Relaxed structures from a DFT study of one impact of a neutral 15 eV Ar atom on Si(100)-(2×1), with one F on each dimer atom; incident along the normal, aimed at a point 0.1 Å from the highest atom, on a line that passes 0.11 Å from F 1.5 Å above the top and 0.60 Å from Si at the top

They can include metastable forms, forms that only their symmetry keeps from distorting, and reference structures, such as a clean host or a free molecule. Many lattices were held, and may come from another functional. Learned potentials proposed many of the starting structures, and made any amorphous part.

A slab after an impact (16 F, 32 H and 144 Si atoms), relaxed in r2SCAN with the first 64 atoms held:
192
Lattice="10.8715 10.8715 0 -10.8715 10.8715 0 0 0 27.2" pbc="T T F"
H 0.805 0.805 2.004
H 1.912 1.912 2.004
H -1.914 3.522 2
H 3.523 3.523 2.004
H -0.804 4.632 2
H 4.63 4.63 2.004
H -4.63 6.241 2.004
H 0.804 6.24 2
H 6.241 6.241 2.004
H -3.523 7.348 2.004
H 1.914 7.35 2
H 7.348 7.348 2.004
H -7.35 8.957 2
H -1.912 8.959 2.004
H 3.522 8.957 2
H 8.959 8.959 2.004
H -6.24 10.068 2
H -0.806 10.066 2.004
H 4.632 10.068 2
H 10.066 10.066 2.004
H -4.632 11.675 2
H 0.805 11.677 2.004
H 6.24 11.675 2
H -3.522 12.786 2
H 1.912 12.784 2.004
H 7.35 12.786 2
H -1.914 14.393 2
H 3.523 14.395 2.004
H -0.804 15.503 2
H 4.63 15.502 2.004
H 0.804 17.111 2
H 1.914 18.221 2
Si 0 0 2.927
Si -2.718 2.718 2.927
Si 2.718 2.718 2.927
Si -5.436 5.436 2.927
Si 0 5.436 2.927
Si 5.436 5.436 2.927
Si -8.154 8.154 2.927
Si -2.718 8.154 2.927
Si 2.718 8.154 2.927
Si 8.154 8.154 2.927
Si -5.436 10.872 2.927
Si 0 10.872 2.927
Si 5.436 10.872 2.927
Si -2.718 13.589 2.927
Si 2.718 13.589 2.927
Si 0 16.307 2.927
Si -1.359 1.359 4.286
Si -4.077 4.077 4.286
Si 1.359 4.077 4.286
Si -6.795 6.795 4.286
Si -1.359 6.795 4.286
Si 4.077 6.795 4.286
Si -9.513 9.513 4.286
Si -4.077 9.513 4.286
Si 1.359 9.513 4.286
Si 6.795 9.513 4.286
Si -6.795 12.231 4.286
Si -1.359 12.231 4.286
Si 4.077 12.231 4.286
Si -4.077 14.948 4.286
Si 1.359 14.948 4.286
Si -1.359 17.666 4.286
Si 0 2.719 5.646
Si -2.721 5.44 5.629
Si 2.718 5.436 5.649
Si -5.439 8.157 5.649
Si 0.005 8.154 5.634
Si -8.152 10.871 5.629
Si -2.721 10.872 5.649
Si 2.713 10.873 5.631
Si -5.434 13.591 5.633
Si -0.002 13.584 5.646
Si 5.433 13.592 5.631
Si -2.722 16.308 5.629
Si 2.721 16.307 5.647
Si -0.003 19.029 5.631
Si 5.442 8.147 5.655
Si 8.159 10.864 5.655
Si -1.371 4.091 6.989
Si -4.072 6.785 6.994
Si 1.357 6.803 7.005
Si -6.812 9.521 7.001
Si -1.349 9.5 6.993
Si 4.067 9.524 6.99
Si -9.499 12.224 6.992
Si -4.093 12.239 7.002
Si 1.369 12.221 6.999
Si 6.782 12.239 6.991
Si -6.788 14.941 6.998
Si 4.08 14.93 6.999
Si -1.378 14.951 6.981
Si -4.044 17.667 7.013
Si 1.345 17.675 6.982
Si -1.364 20.351 7.016
Si -2.752 2.754 8.341
Si -2.703 8.135 8.346
Si -10.847 10.849 8.334
Si 0.015 10.849 8.349
Si 5.406 10.895 8.348
Si -0.023 16.316 8.308
Si 5.443 16.293 8.347
Si -0.022 5.455 8.354
Si 2.71 8.184 8.367
Si -5.467 10.893 8.361
Si -8.126 13.567 8.36
Si -2.737 13.601 8.357
Si 2.728 13.57 8.366
Si -5.402 16.286 8.351
Si -2.639 18.94 8.419
Si 2.689 19.041 8.353
Si -1.327 1.398 9.603
Si 1.376 4.09 9.638
Si -4.079 9.513 9.637
Si 6.823 9.523 9.594
Si -1.361 12.216 9.649
Si 4.068 17.663 9.646
Si 4.11 6.802 9.652
Si 1.345 14.95 9.652
Si -1.372 6.789 9.768
Si -9.499 9.543 9.77
Si 1.346 9.508 9.779
Si -6.802 12.229 9.803
Si 4.065 12.225 9.774
Si -4.113 14.913 9.777
Si 6.779 14.958 9.768
Si -1.271 17.565 9.898
Si 8.135 10.937 10.901
Si 0.014 2.73 10.972
Si 2.731 5.451 10.97
Si -5.435 8.151 10.951
Si 5.458 8.233 11.001
Si -2.725 10.864 10.971
Si -0.025 13.572 10.991
Si 2.707 16.33 10.994
Si 5.399 13.619 11.148
F -0.152 16.44 11.053
Si -2.735 5.44 11.158
Si -0.022 8.146 11.155
Si -8.157 10.869 11.184
Si 2.687 10.882 11.163
Si -5.436 13.565 11.197
Si -2.778 16.235 11.187
Si 0.046 19.077 11.174
Si -1.321 4.029 12.418
Si 3.98 4.096 12.438
Si 1.381 6.73 12.418
Si 6.646 6.702 12.448
Si -4.148 6.838 12.429
Si -6.731 9.448 12.424
Si -1.426 9.546 12.43
Si 9.465 9.605 12.35
Si 6.83 12.223 12.384
Si 1.283 12.269 12.445
Si 4.005 15.012 12.444
Si 1.258 1.375 12.458
Si 4.066 9.475 12.461
Si -4.012 12.157 12.467
Si -1.343 14.844 12.51
Si 1.42 17.642 12.514
Si 7.494 8.704 13.136
Si 2.17 3.191 13.631
Si 0.484 4.919 13.626
Si -3.235 8.637 13.624
Si -4.936 10.35 13.627
Si 5.897 10.428 13.567
Si -0.499 11.322 13.644
Si 8.597 13.134 13.634
Si 2.195 14.084 13.63
Si 4.923 16.808 13.641
Si 4.801 5.918 13.677
Si -7.626 7.675 13.665
Si 3.134 7.668 13.653
Si 10.272 11.391 13.655
Si -2.204 13.021 13.704
Si 0.477 15.799 13.687
F 2.699 8.106 15.138
F -2.87 8.25 15.143
F -5.304 10.725 15.149
F 5.811 10.724 15.143
F -0.106 10.905 15.148
F 10.619 10.894 15.145
F 8.161 13.578 15.118
F 2.57 13.688 15.147
F 2.581 2.85 15.151
F 0.137 5.293 15.152
F 5.254 5.528 15.169
F -7.892 8.143 15.183
F 0.157 16.067 15.245
F 5.294 16.411 15.156
F -2.531 13.292 15.259
